Relaxed structures from a DFT study of NCCN adsorbed on Ru(10-15)

They can include metastable forms and reference structures, such as a clean host or a free molecule. Learned potentials proposed many of the starting structures, and made any amorphous part.

A slab (C2N2Ru80), relaxed in rev-vdW-DF2 with the first 40 atoms held:
84
Lattice="12.5651 0 0 -1.1695 10.7792 0 0 0 25" pbc="T T F"
Ru 6.883 0.747 6
Ru 6.591 3.442 6
Ru 6.299 6.136 6
Ru 6.006 8.831 6
Ru 0.308 0.034 6.134
Ru 0.016 2.728 6.134
Ru -0.276 5.423 6.134
Ru -0.569 8.118 6.134
Ru 4.544 1.856 6.803
Ru 4.252 4.551 6.803
Ru 3.96 7.246 6.803
Ru 3.667 9.941 6.803
Ru 10.535 1.143 6.937
Ru 10.242 3.838 6.937
Ru 9.95 6.533 6.937
Ru 9.657 9.227 6.937
Ru 2.498 0.271 7.607
Ru 2.205 2.966 7.607
Ru 1.913 5.661 7.607
Ru 1.621 8.355 7.607
Ru 8.196 2.252 7.741
Ru 7.903 4.947 7.741
Ru 7.611 7.642 7.741
Ru 7.318 10.337 7.741
Ru 0.159 1.381 8.411
Ru -0.134 4.075 8.411
Ru -0.426 6.77 8.411
Ru -0.718 9.465 8.411
Ru 6.149 0.667 8.544
Ru 5.857 3.362 8.544
Ru 5.564 6.057 8.544
Ru 5.272 8.752 8.544
Ru 10.385 2.49 9.214
Ru 10.092 5.185 9.214
Ru 9.8 7.88 9.214
Ru 9.508 10.574 9.214
Ru 3.81 1.777 9.348
Ru 3.518 4.471 9.348
Ru 3.225 7.166 9.348
Ru 2.933 9.861 9.348
Ru 8.312 0.905 10
Ru 8.044 3.604 10.009
Ru 7.753 6.289 10.009
Ru 7.436 8.984 9.999
Ru 1.761 0.19 10.136
Ru 1.473 2.887 10.122
Ru 1.18 5.581 10.124
Ru 0.891 8.273 10.124
Ru 5.991 2.017 10.792
Ru 5.71 4.711 10.802
Ru 5.407 7.4 10.793
Ru 5.141 10.102 10.823
Ru 11.978 1.303 10.949
Ru 11.683 3.986 10.972
Ru 11.388 6.698 10.973
Ru 11.101 9.38 10.951
Ru 3.339 5.821 11.65
Ru 3.917 0.428 11.658
Ru 9.607 2.438 11.686
Ru 3.63 3.114 11.655
Ru 9.335 5.102 11.724
Ru 9.028 7.763 11.684
Ru 3.054 8.51 11.652
Ru 8.727 10.488 11.665
Ru 1.592 1.565 12.335
Ru 1.298 4.243 12.334
Ru 1.001 6.913 12.337
Ru 0.718 9.59 12.335
Ru 7.253 3.534 12.473
Ru 6.964 6.191 12.475
Ru 7.62 0.834 12.588
Ru 6.744 8.906 12.594
Ru 11.761 2.616 13.149
Ru 11.63 5.351 13.114
Ru 11.166 8.053 13.15
Ru 5.328 1.928 13.233
Ru 5.016 4.634 13.234
Ru 4.745 7.345 13.234
Ru 4.423 10.028 13.24
Ru 10.963 10.731 13.151
C 9.451 0.433 13.64
C 8.445 9.694 13.642
N 10.607 1.132 13.864
N 9.724 9.258 13.868

A slab (C2N2Ru80), relaxed in rev-vdW-DF2 with the first 40 atoms held:
84
Lattice="12.5651 0 0 -1.1695 10.7792 0 0 0 25" pbc="T T F"
Ru 6.883 0.747 6
Ru 6.591 3.442 6
Ru 6.299 6.136 6
Ru 6.006 8.831 6
Ru 0.308 0.034 6.134
Ru 0.016 2.728 6.134
Ru -0.276 5.423 6.134
Ru -0.569 8.118 6.134
Ru 4.544 1.856 6.803
Ru 4.252 4.551 6.803
Ru 3.96 7.246 6.803
Ru 3.667 9.941 6.803
Ru 10.535 1.143 6.937
Ru 10.242 3.838 6.937
Ru 9.95 6.533 6.937
Ru 9.657 9.227 6.937
Ru 2.498 0.271 7.607
Ru 2.205 2.966 7.607
Ru 1.913 5.661 7.607
Ru 1.621 8.355 7.607
Ru 8.196 2.252 7.741
Ru 7.903 4.947 7.741
Ru 7.611 7.642 7.741
Ru 7.318 10.337 7.741
Ru 0.159 1.381 8.411
Ru -0.134 4.075 8.411
Ru -0.426 6.77 8.411
Ru -0.718 9.465 8.411
Ru 6.149 0.667 8.544
Ru 5.857 3.362 8.544
Ru 5.564 6.057 8.544
Ru 5.272 8.752 8.544
Ru 10.385 2.49 9.214
Ru 10.092 5.185 9.214
Ru 9.8 7.88 9.214
Ru 9.508 10.574 9.214
Ru 3.81 1.777 9.348
Ru 3.518 4.471 9.348
Ru 3.225 7.166 9.348
Ru 2.933 9.861 9.348
Ru 8.319 0.903 9.98
Ru 8.051 3.601 10.014
Ru 7.766 6.296 10.009
Ru 7.465 8.989 10.015
Ru 1.769 0.189 10.122
Ru 1.476 2.89 10.12
Ru 1.182 5.582 10.112
Ru 0.893 8.275 10.113
Ru 6.004 2.003 10.808
Ru 5.702 4.72 10.795
Ru 5.411 7.393 10.797
Ru 5.127 10.112 10.808
Ru 11.986 1.3 10.941
Ru 11.685 3.984 10.947
Ru 11.383 6.689 10.944
Ru 11.097 9.394 10.948
Ru 3.925 0.428 11.642
Ru 3.639 3.118 11.648
Ru 3.342 5.818 11.641
Ru 3.057 8.51 11.644
Ru 9.644 2.468 11.735
Ru 9.335 5.093 11.738
Ru 9.04 7.806 11.736
Ru 8.779 10.436 11.735
Ru 1.586 1.537 12.325
Ru 1.315 4.259 12.328
Ru 0.985 6.924 12.325
Ru 0.735 9.591 12.328
Ru 7.226 3.553 12.473
Ru 6.972 6.21 12.473
Ru 6.649 8.86 12.475
Ru 7.539 0.82 12.597
N 9.477 1.028 13.149
Ru 11.897 2.616 13.13
Ru 11.611 5.349 13.087
Ru 11.318 8.045 13.088
Ru 11.014 10.776 13.129
Ru 5.314 1.942 13.237
Ru 5.013 4.637 13.232
Ru 4.724 7.326 13.236
Ru 4.437 10.024 13.237
C 10.601 1.148 13.985
C 10.431 1.132 15.393
N 10.357 1.127 16.56

A slab (C2N2Ru80), relaxed in rev-vdW-DF2 with the first 40 atoms held:
84
Lattice="12.5651 0 0 -1.1695 10.7792 0 0 0 25" pbc="T T F"
Ru 6.883 0.747 6
Ru 6.591 3.442 6
Ru 6.299 6.136 6
Ru 6.006 8.831 6
Ru 0.308 0.034 6.134
Ru 0.016 2.728 6.134
Ru -0.276 5.423 6.134
Ru -0.569 8.118 6.134
Ru 4.544 1.856 6.803
Ru 4.252 4.551 6.803
Ru 3.96 7.246 6.803
Ru 3.667 9.941 6.803
Ru 10.535 1.143 6.937
Ru 10.242 3.838 6.937
Ru 9.95 6.533 6.937
Ru 9.657 9.227 6.937
Ru 2.498 0.271 7.607
Ru 2.205 2.966 7.607
Ru 1.913 5.661 7.607
Ru 1.621 8.355 7.607
Ru 8.196 2.252 7.741
Ru 7.903 4.947 7.741
Ru 7.611 7.642 7.741
Ru 7.318 10.337 7.741
Ru 0.159 1.381 8.411
Ru -0.134 4.075 8.411
Ru -0.426 6.77 8.411
Ru -0.718 9.465 8.411
Ru 6.149 0.667 8.544
Ru 5.857 3.362 8.544
Ru 5.564 6.057 8.544
Ru 5.272 8.752 8.544
Ru 10.385 2.49 9.214
Ru 10.092 5.185 9.214
Ru 9.8 7.88 9.214
Ru 9.508 10.574 9.214
Ru 3.81 1.777 9.348
Ru 3.518 4.471 9.348
Ru 3.225 7.166 9.348
Ru 2.933 9.861 9.348
Ru 8.349 0.906 10.006
Ru 8.053 3.595 10
Ru 7.766 6.295 10.023
Ru 7.468 8.992 10.004
Ru 1.767 0.193 10.12
Ru 1.485 2.874 10.107
Ru 1.179 5.581 10.102
Ru 0.895 8.292 10.089
Ru 6.003 2.016 10.793
Ru 5.705 4.707 10.815
Ru 5.407 7.402 10.814
Ru 5.126 10.098 10.792
Ru 11.97 1.294 10.928
Ru 11.665 3.998 10.943
Ru 11.375 6.683 10.942
Ru 11.093 9.384 10.923
Ru 3.639 3.111 11.636
Ru 3.053 8.535 11.624
Ru 3.925 0.426 11.656
Ru 9.628 2.401 11.74
Ru 3.363 5.818 11.662
Ru 8.754 10.492 11.738
Ru 9.306 5.096 11.759
Ru 9.025 7.801 11.752
Ru 1.58 1.523 12.322
Ru 0.964 6.977 12.349
Ru 0.69 9.607 12.323
Ru 1.232 4.174 12.351
Ru 7.551 0.818 12.468
Ru 7.271 3.513 12.477
Ru 7.018 6.217 12.468
Ru 6.678 8.909 12.474
Ru 11.849 2.582 13.085
Ru 11.611 5.371 13.14
Ru 11.262 8.067 13.075
Ru 11.011 10.726 13.072
Ru 5.327 1.943 13.223
Ru 4.451 10.025 13.225
Ru 5.034 4.537 13.315
Ru 4.708 7.423 13.316
C 1.672 5.699 13.837
C 3.098 5.805 13.768
N 0.678 4.972 14.325
N 4.186 5.902 14.544

A slab (C2N2Ru80), relaxed in rev-vdW-DF2 with the first 40 atoms held:
84
Lattice="12.5651 0 0 -1.1695 10.7792 0 0 0 25" pbc="T T F"
Ru 6.883 0.747 6
Ru 6.591 3.442 6
Ru 6.299 6.136 6
Ru 6.006 8.831 6
Ru 0.308 0.034 6.134
Ru 0.016 2.728 6.134
Ru -0.276 5.423 6.134
Ru -0.569 8.118 6.134
Ru 4.544 1.856 6.803
Ru 4.252 4.551 6.803
Ru 3.96 7.246 6.803
Ru 3.667 9.941 6.803
Ru 10.535 1.143 6.937
Ru 10.242 3.838 6.937
Ru 9.95 6.533 6.937
Ru 9.657 9.227 6.937
Ru 2.498 0.271 7.607
Ru 2.205 2.966 7.607
Ru 1.913 5.661 7.607
Ru 1.621 8.355 7.607
Ru 8.196 2.252 7.741
Ru 7.903 4.947 7.741
Ru 7.611 7.642 7.741
Ru 7.318 10.337 7.741
Ru 0.159 1.381 8.411
Ru -0.134 4.075 8.411
Ru -0.426 6.77 8.411
Ru -0.718 9.465 8.411
Ru 6.149 0.667 8.544
Ru 5.857 3.362 8.544
Ru 5.564 6.057 8.544
Ru 5.272 8.752 8.544
Ru 10.385 2.49 9.214
Ru 10.092 5.185 9.214
Ru 9.8 7.88 9.214
Ru 9.508 10.574 9.214
Ru 3.81 1.777 9.348
Ru 3.518 4.471 9.348
Ru 3.225 7.166 9.348
Ru 2.933 9.861 9.348
Ru 8.343 0.907 10.014
Ru 8.058 3.601 10.009
Ru 7.758 6.294 10.015
Ru 7.441 8.987 9.98
Ru 1.768 0.195 10.12
Ru 1.474 2.887 10.112
Ru 1.186 5.58 10.113
Ru 0.891 8.273 10.122
Ru 5.994 2.025 10.795
Ru 5.703 4.699 10.797
Ru 5.419 7.417 10.808
Ru 5.127 10.088 10.808
Ru 11.978 1.288 10.947
Ru 11.675 3.994 10.944
Ru 11.389 6.699 10.948
Ru 11.109 9.385 10.941
Ru 3.931 0.423 11.648
Ru 3.634 3.123 11.641
Ru 3.349 5.815 11.645
Ru 3.048 8.512 11.642
Ru 9.627 2.398 11.738
Ru 9.333 5.112 11.736
Ru 9.072 7.741 11.734
Ru 8.767 10.553 11.734
Ru 1.607 1.564 12.328
Ru 1.277 4.229 12.325
Ru 1.027 6.896 12.329
Ru 0.708 9.622 12.325
Ru 7.518 0.858 12.473
Ru 7.264 3.516 12.473
Ru 6.941 6.166 12.475
Ru 6.662 8.905 12.597
Ru 11.902 2.655 13.087
Ru 11.61 5.349 13.088
Ru 11.306 8.081 13.129
N 8.6 9.113 13.147
Ru 11.019 10.7 13.131
Ru 5.306 1.943 13.232
Ru 5.017 4.631 13.236
Ru 4.729 7.329 13.237
Ru 4.437 10.026 13.238
C 9.722 9.232 13.985
C 9.547 9.203 15.392
N 9.465 9.183 16.559

A slab (C2N2Ru80), relaxed in rev-vdW-DF2 with the first 40 atoms held:
84
Lattice="12.5651 0 0 -1.1695 10.7792 0 0 0 25" pbc="T T F"
Ru 6.883 0.747 6
Ru 6.591 3.442 6
Ru 6.299 6.136 6
Ru 6.006 8.831 6
Ru 0.308 0.034 6.134
Ru 0.016 2.728 6.134
Ru -0.276 5.423 6.134
Ru -0.569 8.118 6.134
Ru 4.544 1.856 6.803
Ru 4.252 4.551 6.803
Ru 3.96 7.246 6.803
Ru 3.667 9.941 6.803
Ru 10.535 1.143 6.937
Ru 10.242 3.838 6.937
Ru 9.95 6.533 6.937
Ru 9.657 9.227 6.937
Ru 2.498 0.271 7.607
Ru 2.205 2.966 7.607
Ru 1.913 5.661 7.607
Ru 1.621 8.355 7.607
Ru 8.196 2.252 7.741
Ru 7.903 4.947 7.741
Ru 7.611 7.642 7.741
Ru 7.318 10.337 7.741
Ru 0.159 1.381 8.411
Ru -0.134 4.075 8.411
Ru -0.426 6.77 8.411
Ru -0.718 9.465 8.411
Ru 6.149 0.667 8.544
Ru 5.857 3.362 8.544
Ru 5.564 6.057 8.544
Ru 5.272 8.752 8.544
Ru 10.385 2.49 9.214
Ru 10.092 5.185 9.214
Ru 9.8 7.88 9.214
Ru 9.508 10.574 9.214
Ru 3.81 1.777 9.348
Ru 3.518 4.471 9.348
Ru 3.225 7.166 9.348
Ru 2.933 9.861 9.348
Ru 8.349 0.91 10.007
Ru 8.049 3.6 10.02
Ru 7.769 6.286 10.011
Ru 7.471 8.989 10.006
Ru 1.766 0.192 10.118
Ru 1.475 2.868 10.089
Ru 1.174 5.621 10.069
Ru 0.892 8.28 10.128
Ru 5.997 2.005 10.815
Ru 5.698 4.717 10.817
Ru 5.422 7.401 10.794
Ru 5.128 10.103 10.794
Ru 11.966 1.281 10.935
Ru 11.657 4.002 10.923
Ru 11.386 6.674 10.94
Ru 11.089 9.378 10.936
Ru 3.925 0.404 11.637
Ru 3.333 5.825 11.628
Ru 3.049 8.508 11.649
Ru 3.662 3.114 11.653
Ru 9.344 5.104 11.749
Ru 9.046 7.796 11.737
Ru 8.754 10.484 11.741
Ru 9.611 2.405 11.762
Ru 1.295 4.247 12.243
Ru 0.998 6.936 12.318
Ru 0.681 9.614 12.336
Ru 1.555 1.516 12.407
Ru 7.583 0.8 12.472
Ru 7.259 3.512 12.489
Ru 6.99 6.227 12.469
Ru 6.667 8.902 12.473
Ru 11.785 2.668 13.113
Ru 11.303 8.019 13.081
Ru 10.983 10.709 13.082
Ru 11.652 5.326 13.2
Ru 4.74 7.31 13.222
Ru 4.444 10.036 13.223
Ru 5.3 1.931 13.274
Ru 5.008 4.641 13.28
C 2.32 2.884 13.796
N 3.673 3.122 13.798
C 1.17 3.592 14.204
N 0.025 3.981 14.638

A slab (C2N2Ru80), relaxed in rev-vdW-DF2 with the first 40 atoms held:
84
Lattice="12.5651 0 0 -1.1695 10.7792 0 0 0 25" pbc="T T F"
Ru 6.883 0.747 6
Ru 6.591 3.442 6
Ru 6.299 6.136 6
Ru 6.006 8.831 6
Ru 0.308 0.034 6.134
Ru 0.016 2.728 6.134
Ru -0.276 5.423 6.134
Ru -0.569 8.118 6.134
Ru 4.544 1.856 6.803
Ru 4.252 4.551 6.803
Ru 3.96 7.246 6.803
Ru 3.667 9.941 6.803
Ru 10.535 1.143 6.937
Ru 10.242 3.838 6.937
Ru 9.95 6.533 6.937
Ru 9.657 9.227 6.937
Ru 2.498 0.271 7.607
Ru 2.205 2.966 7.607
Ru 1.913 5.661 7.607
Ru 1.621 8.355 7.607
Ru 8.196 2.252 7.741
Ru 7.903 4.947 7.741
Ru 7.611 7.642 7.741
Ru 7.318 10.337 7.741
Ru 0.159 1.381 8.411
Ru -0.134 4.075 8.411
Ru -0.426 6.77 8.411
Ru -0.718 9.465 8.411
Ru 6.149 0.667 8.544
Ru 5.857 3.362 8.544
Ru 5.564 6.057 8.544
Ru 5.272 8.752 8.544
Ru 10.385 2.49 9.214
Ru 10.092 5.185 9.214
Ru 9.8 7.88 9.214
Ru 9.508 10.574 9.214
Ru 3.81 1.777 9.348
Ru 3.518 4.471 9.348
Ru 3.225 7.166 9.348
Ru 2.933 9.861 9.348
Ru 8.328 0.884 10.01
Ru 8.014 3.61 9.984
Ru 7.771 6.289 10.019
Ru 7.473 8.984 10.019
Ru 1.765 0.184 10.124
Ru 1.467 2.876 10.123
Ru 1.184 5.577 10.109
Ru 0.885 8.275 10.113
Ru 6.006 2.018 10.823
Ru 5.697 4.713 10.8
Ru 5.403 7.405 10.804
Ru 5.111 10.101 10.795
Ru 11.99 1.313 10.939
Ru 11.699 4.018 10.934
Ru 11.374 6.69 10.954
Ru 11.102 9.395 10.957
Ru 3.923 0.427 11.645
Ru 3.625 3.124 11.643
Ru 3.335 5.817 11.638
Ru 3.05 8.516 11.643
Ru 9.607 2.412 11.654
Ru 9.042 7.776 11.735
Ru 9.348 5.122 11.807
Ru 8.707 10.445 11.785
Ru 1.313 4.227 12.337
Ru 0.993 6.925 12.325
Ru 0.737 9.597 12.333
Ru 1.581 1.502 12.356
Ru 6.93 6.258 12.479
Ru 6.646 8.876 12.481
Ru 7.558 0.837 12.596
Ru 7.191 3.521 12.576
Ru 11.921 2.709 13.088
Ru 11.674 5.387 13.112
Ru 11.328 8.048 13.099
Ru 10.947 10.761 13.13
Ru 5.268 1.937 13.245
Ru 4.999 4.641 13.238
Ru 4.703 7.331 13.239
Ru 4.427 10.033 13.235
N 9.062 3.683 13.296
C 9.388 1.286 13.631
N 10.22 0.236 13.724
C 9.918 2.682 13.726
